Relaxed structures: P-3m1 CaMg2N2(0001) on Imma Zn2SnO4(101) [spinel (111)]

6 cells of CaMg2N2(0001) on 2 of Zn2SnO4(101), with [1-100] along [1-1-1]; the film is strained by +2.2% and −0.4% in the plane and −0.5% along its normal. The learned potential PET-MAD placed the film on the substrate, for up to three pairs of terminations. DFT then relaxed up to 6 Å on each side of the interface, with the rest of the substrate held and the rest of the film rigid, and the same atoms of each slab alone.

The interface (18 Ca, 36 Mg, 36 N, 80 O, 20 Sn and 40 Zn atoms), relaxed in r2SCAN+rVV10:
230
Lattice="-2.939 5.3651 0 -9.2958 -5.3651 0 0 0 56" pbc="T T F"
Zn -8.636 -0.339 7.224
Zn -5.716 1.658 8.036
Zn -8.955 -3.844 8.06
O -8.888 -1.935 8.142
O -10.181 0.592 8.116
O -7.394 0.719 8.107
O -4.175 0.649 8.245
O -5.74 3.475 8.228
O -1.223 0.619 8.282
O -2.545 3.327 8.317
O -5.854 -1.99 8.377
Zn -4.16 4.213 9.203
Sn -4.255 -1.083 9.318
Sn -2.668 1.545 9.321
Sn -10.418 -1.152 9.415
Sn -8.783 1.63 9.397
Zn -7.268 -1.124 9.564
O -8.858 -0.188 10.454
O -2.789 -0.178 10.524
O -4.04 2.52 10.536
O -10.462 -2.86 10.563
O -7.276 -2.903 10.581
O -11.836 -0.321 10.573
O -5.735 -0.325 10.593
O -7.302 2.487 10.551
Zn -8.883 -3.858 11.202
Zn -5.608 1.558 11.17
Zn -2.704 3.379 11.816
Zn -5.777 -1.985 11.854
Zn -8.966 -0.125 12.543
Zn -2.848 -0.125 12.543
O -8.915 -3.779 13.163
O -10.571 -1.108 13.152
O -7.317 -1.101 13.156
O -4.454 -1.108 13.152
O -5.736 1.586 13.163
O -8.874 1.756 13.152
O -2.757 1.756 13.152
O -4.139 4.264 13.156
Zn -10.49 -2.845 14.31
Sn -7.432 -2.845 14.31
Sn -11.96 -0.163 14.31
Sn -5.843 -0.163 14.31
Zn -7.312 2.52 14.31
Sn -4.253 2.52 14.31
O -8.928 -2.082 15.469
O -5.949 -1.912 15.458
O -10.485 0.775 15.465
O -7.231 0.782 15.469
O -4.368 0.775 15.465
O -1.114 0.782 15.469
O -5.75 3.283 15.469
O -2.77 3.453 15.458
Zn -8.837 -0.201 16.077
Zn -2.72 -0.201 16.077
Zn -9.027 -3.712 16.772
Zn -5.848 1.653 16.772
Zn -6.038 -1.859 17.467
Zn -2.86 3.506 17.467
O -10.508 -2.835 18.079
O -7.644 -2.842 18.075
O -8.927 -0.148 18.086
O -2.809 -0.148 18.086
O -12.065 0.022 18.075
O -5.947 0.022 18.075
O -7.329 2.53 18.079
O -4.466 2.523 18.075
Sn -9.033 -1.897 19.233
Zn -10.502 0.786 19.233
Sn -7.444 0.786 19.233
Zn -4.385 0.786 19.233
Sn -1.326 0.786 19.233
Sn -5.854 3.468 19.233
O -9.139 -3.646 20.381
O -10.421 -0.952 20.392
O -7.558 -0.959 20.388
O -4.304 -0.952 20.392
O -8.94 1.549 20.392
O -2.822 1.549 20.392
O -5.96 1.719 20.381
O -4.379 4.406 20.388
Zn -5.91 -1.935 21
Zn -2.731 3.43 21
Zn -9.039 -0.081 21.695
Zn -2.921 -0.081 21.695
Zn -9.229 -3.593 22.39
Zn -6.05 1.772 22.39
O -5.999 -1.882 23.009
O -9.137 -1.712 22.998
O -3.02 -1.712 22.998
O -10.52 0.796 23.002
O -7.656 0.789 22.998
O -4.402 0.796 23.002
O -1.538 0.789 22.998
O -2.821 3.483 23.009
Sn -10.634 -0.949 24.157
Zn -7.575 -0.949 24.157
Sn -4.516 -0.949 24.157
Sn -9.044 1.734 24.157
Sn -2.927 1.734 24.157
Zn -4.397 4.417 24.157
O -10.748 -2.693 25.311
O -7.494 -2.686 25.315
O -12.13 -0.185 25.315
O -6.013 -0.185 25.315
O -9.151 -0.015 25.305
O -3.033 -0.015 25.305
O -7.57 2.672 25.311
O -4.316 2.679 25.315
Zn -5.926 1.697 25.862
Zn -9.099 -3.669 25.957
Zn -6.133 -1.842 26.615
Zn -2.88 3.574 26.613
Zn -9.267 -0.004 27.316
Zn -3.124 0.036 27.282
O -6.198 -3.482 27.924
O -7.639 -1.003 27.934
O -4.737 -0.93 27.883
O -6.054 1.767 27.871
O -2.981 1.911 27.869
O -4.412 4.459 27.879
O -9.173 -3.618 27.981
O -10.859 -0.96 27.982
Sn -4.505 2.671 28.918
Zn -4.648 -2.631 29.047
Sn -6.193 0.007 28.99
Zn -10.716 -2.648 29.149
Sn -0.047 0.028 29.131
Sn -7.638 -2.777 29.164
O -4.701 0.943 30.118
O -6.154 -1.67 30.189
O -7.518 1.008 30.238
O -5.907 3.408 30.228
O -3.151 3.629 30.191
O -10.716 0.788 30.272
O -1.488 0.972 30.268
O -9.07 -2.063 30.37
Zn -9.034 -0.179 30.807
Zn -3.143 0.009 30.821
Zn -6.01 1.893 31.458
Mg -4.323 3.832 31.972
Mg -1.624 1.778 32.208
Mg -5.293 -0.674 32.341
Mg -8.146 -2.274 32.375
Mg -11.139 -0.168 32.451
Mg -8.202 1.426 32.642
N -3.013 -0.313 32.76
N -9.11 -0.377 32.862
N -2.775 3.349 33.143
N -6.139 1.186 33.16
N -9.173 -3.894 33.262
N -6.161 -2.244 33.283
Ca -3.957 1.505 34.371
Ca -3.997 -2.145 34.616
Ca -10.184 -2.127 34.664
Ca -7.073 -0.433 34.704
Ca -0.937 -0.28 34.654
Ca -7.224 -3.882 34.77
N -5.055 -0.404 36.235
N -1.964 1.411 36.242
N -4.995 3.214 36.202
N -8.154 -2.165 36.29
N -11.176 -0.37 36.275
N -8.068 1.383 36.262
Mg -9.23 -3.939 36.832
Mg -6.076 -2.167 36.815
Mg -9.129 -0.371 36.838
Mg -3.031 -0.339 36.78
Mg -5.998 1.413 36.769
Mg -2.956 3.194 36.772
Mg -8.161 -2.177 38.491
Mg -11.18 -0.388 38.491
Mg -5.062 -0.388 38.491
Mg -8.081 1.4 38.491
Mg -1.964 1.4 38.491
Mg -4.983 3.189 38.491
N -9.212 -3.951 39.046
N -6.114 -2.162 39.046
N -9.133 -0.374 39.046
N -3.015 -0.374 39.046
N -6.034 1.415 39.046
N -2.935 3.203 39.046
Ca -7.179 -3.96 40.657
Ca -10.198 -2.172 40.657
Ca -4.081 -2.172 40.657
Ca -7.099 -0.384 40.657
Ca -0.982 -0.384 40.657
Ca -4.001 1.405 40.657
N -8.163 -2.181 42.266
N -11.181 -0.392 42.266
N -5.064 -0.392 42.266
N -8.083 1.396 42.266
N -1.966 1.396 42.266
N -4.984 3.184 42.266
Mg -9.214 -3.955 42.822
Mg -6.116 -2.167 42.822
Mg -9.134 -0.378 42.822
Mg -3.017 -0.378 42.822
Mg -6.036 1.41 42.822
Mg -2.937 3.198 42.822
Mg -8.167 -2.188 44.498
Mg -11.186 -0.4 44.498
Mg -5.069 -0.4 44.498
Mg -8.087 1.388 44.498
Mg -1.97 1.388 44.498
Mg -4.989 3.177 44.498
N -9.219 -3.963 45.041
N -6.12 -2.175 45.041
N -9.139 -0.387 45.041
N -3.022 -0.386 45.041
N -6.04 1.402 45.041
N -2.942 3.19 45.041
Ca -7.195 -3.991 46.659
Ca -10.214 -2.203 46.659
Ca -4.097 -2.203 46.659
Ca -7.115 -0.415 46.659
Ca -0.998 -0.415 46.659
Ca -4.017 1.374 46.659
N -8.192 -2.232 48.256
N -11.211 -0.443 48.256
N -5.093 -0.443 48.256
N -8.112 1.345 48.256
N -1.995 1.345 48.256
N -5.014 3.133 48.256
Mg -9.25 -4.014 48.839
Mg -6.151 -2.225 48.839
Mg -9.17 -0.437 48.839
Mg -3.052 -0.437 48.839
Mg -6.071 1.351 48.839
Mg -2.973 3.14 48.839

The strained slab of P-3m1 CaMg2N2(0001) alone (18 Ca, 36 Mg and 36 N atoms), relaxed in r2SCAN+rVV10:
90
Lattice="-2.939 5.3651 0 -9.2958 -5.3651 0 0 0 30.24" pbc="T T F"
Mg -8.135 -2.124 6.931
Mg -11.154 -0.336 6.932
Mg -5.036 -0.336 6.931
Mg -8.055 1.452 6.931
Mg -1.938 1.452 6.931
Mg -4.956 3.241 6.932
N -9.192 -3.908 7.527
N -6.093 -2.119 7.527
N -9.111 -0.331 7.527
N -2.994 -0.331 7.527
N -6.013 1.457 7.527
N -2.915 3.246 7.527
Ca -7.165 -3.931 9.108
Ca -10.184 -2.143 9.109
Ca -4.067 -2.143 9.109
Ca -7.085 -0.353 9.108
Ca -0.969 -0.354 9.11
Ca -3.987 1.434 9.108
N -8.164 -2.173 10.717
N -11.183 -0.385 10.717
N -5.066 -0.385 10.717
N -8.084 1.404 10.717
N -1.967 1.403 10.717
N -4.986 3.192 10.717
Mg -9.216 -3.949 11.273
Mg -6.118 -2.161 11.272
Mg -9.136 -0.373 11.272
Mg -3.019 -0.373 11.273
Mg -6.038 1.416 11.273
Mg -2.939 3.204 11.273
Mg -8.168 -2.18 12.956
Mg -11.187 -0.392 12.956
Mg -5.07 -0.392 12.956
Mg -8.089 1.396 12.956
Mg -1.971 1.396 12.956
Mg -4.99 3.185 12.956
N -9.22 -3.954 13.511
N -6.121 -2.166 13.511
N -9.14 -0.378 13.511
N -3.023 -0.378 13.511
N -6.041 1.411 13.511
N -2.943 3.199 13.511
Ca -7.187 -3.964 15.122
Ca -10.205 -2.176 15.122
Ca -4.088 -2.176 15.122
Ca -7.107 -0.387 15.122
Ca -0.989 -0.387 15.122
Ca -4.008 1.401 15.122
N -8.17 -2.185 16.731
N -11.189 -0.396 16.731
N -5.072 -0.396 16.731
N -8.09 1.392 16.731
N -1.973 1.392 16.731
N -4.992 3.181 16.731
Mg -9.222 -3.959 17.287
Mg -6.123 -2.171 17.287
Mg -9.142 -0.382 17.287
Mg -3.024 -0.382 17.287
Mg -6.043 1.406 17.287
Mg -2.945 3.194 17.287
Mg -8.175 -2.192 18.963
Mg -11.193 -0.404 18.963
Mg -5.076 -0.404 18.963
Mg -8.095 1.384 18.963
Mg -1.978 1.384 18.963
Mg -4.996 3.173 18.963
N -9.226 -3.967 19.506
N -6.128 -2.179 19.506
N -9.146 -0.39 19.506
N -3.029 -0.39 19.506
N -6.048 1.398 19.506
N -2.949 3.186 19.506
Ca -7.203 -3.995 21.124
Ca -10.221 -2.207 21.124
Ca -4.104 -2.207 21.124
Ca -7.123 -0.419 21.124
Ca -1.005 -0.418 21.124
Ca -4.024 1.37 21.124
N -8.2 -2.236 22.721
N -11.218 -0.447 22.721
N -5.101 -0.447 22.721
N -8.12 1.341 22.721
N -2.002 1.341 22.721
N -5.021 3.13 22.721
Mg -9.257 -4.018 23.304
Mg -6.158 -2.229 23.304
Mg -9.177 -0.441 23.304
Mg -3.06 -0.441 23.304
Mg -6.079 1.347 23.304
Mg -2.98 3.136 23.304
